Relaxed structures: V6RhNi

In V6RhNi, a fraction x of the V atoms was replaced by Ta. Every composition used one cell of 8 atoms with 6 of these sites, and the atoms and the lattice relaxed.

V6RhNi (Pm-3), relaxed in PBEsol (our DFT code):
{"group": "Pm-3", "cell": {"a": 4.666}, "sites": [["Ni", "1a", 0, 0, 0], ["Rh", "1b", 0.5, 0.5, 0.5], ["V", "6f", 0, 0.5, 0.2466]]}

V6RhNi (Pm-3), relaxed in MS-B86bl (VASP):
{"group": "Pm-3", "cell": {"a": 4.704}, "sites": [["Ni", "1a", 0, 0, 0], ["Rh", "1b", 0.5, 0.5, 0.5], ["V", "6f", 0, 0.5, 0.2476]]}

V6RhNi (Pm-3), relaxed in HSE12 (our DFT code):
{"group": "Pm-3", "cell": {"a": 4.662}, "sites": [["Ni", "1a", 0, 0, 0], ["Rh", "1b", 0.5, 0.5, 0.5], ["V", "6f", 0, 0.5, 0.2446]]}

V6RhNi (Pm-3), relaxed in HSE06 (our DFT code):
{"group": "Pm-3", "cell": {"a": 4.67}, "sites": [["Ni", "1a", 0, 0, 0], ["Rh", "1b", 0.5, 0.5, 0.5], ["V", "6f", 0, 0.5, 0.2455]]}

Ta2V4RhNi (Pm), relaxed in PBEsol (our DFT code):
{"group": "Pm", "cell": {"a": 4.825, "b": 4.776, "c": 4.852, "beta": 90.27}, "sites": [["Ni", "1a", 0.0015, 0, 0.9963], ["Rh", "1b", 0.4985, 0.5, 0.5013], ["Ta", "1a", 0.4922, 0, 0.2493], ["Ta", "1b", 0.7579, 0.5, 0.9971], ["V", "1a", 0.4921, 0, 0.7506], ["V", "1b", 0.2537, 0.5, 0.9939], ["V", "2c", 0.0021, 0.2469, 0.5057]]}

Ta3V3RhNi (R3), relaxed in PBEsol (our DFT code):
{"group": "R3", "cell": {"a": 6.889, "c": 8.499}, "sites": [["Ni", "3a", 0, 0, 0.999], ["Rh", "3a", 0, 0, 0.5005], ["Ta", "9b", 0.0809, 0.6702, 0.9166], ["V", "9b", 0.0887, 0.421, 0.4168]]}

Ta3V3RhNi (R3), relaxed in MS-B86bl (VASP):
{"group": "R3", "cell": {"a": 6.926, "c": 8.537}, "sites": [["Ni", "3a", 0, 0, 0.9983], ["Rh", "3a", 0, 0, 0.5012], ["Ta", "9b", 0.0811, 0.67, 0.9165], ["V", "9b", 0.0876, 0.4196, 0.417]]}

Ta3V3RhNi (R3), relaxed in HSE12 (our DFT code):
{"group": "R3", "cell": {"a": 6.891, "c": 8.597}, "sites": [["Ni", "3a", 0, 0, 0.0016], ["Rh", "3a", 0, 0, 0.4982], ["Ta", "9b", 0.0791, 0.6712, 0.9166], ["V", "9b", 0.0911, 0.4222, 0.4168]]}

Ta3V3RhNi (R3), relaxed in HSE06 (our DFT code):
{"group": "R3", "cell": {"a": 6.907, "c": 8.555}, "sites": [["Ni", "3a", 0, 0, 0.9996], ["Rh", "3a", 0, 0, 0.5], ["Ta", "9b", 0.0804, 0.6712, 0.9167], ["V", "9b", 0.0896, 0.4212, 0.4168]]}

Ta6RhNi (Pm-3), relaxed in PBEsol (our DFT code):
{"group": "Pm-3", "cell": {"a": 5.074}, "sites": [["Ni", "1a", 0, 0, 0], ["Rh", "1b", 0.5, 0.5, 0.5], ["Ta", "6f", 0, 0.5, 0.2495]]}

Ta6RhNi (Pm-3), relaxed in MS-B86bl (VASP):
{"group": "Pm-3", "cell": {"a": 5.088}, "sites": [["Ni", "1a", 0, 0, 0], ["Rh", "1b", 0.5, 0.5, 0.5], ["Ta", "6f", 0, 0.5, 0.2496]]}

Ta6RhNi (Pm-3), relaxed in HSE12 (our DFT code):
{"group": "Pm-3", "cell": {"a": 5.096}, "sites": [["Ni", "1a", 0, 0, 0], ["Rh", "1b", 0.5, 0.5, 0.5], ["Ta", "6f", 0, 0.5, 0.2496]]}
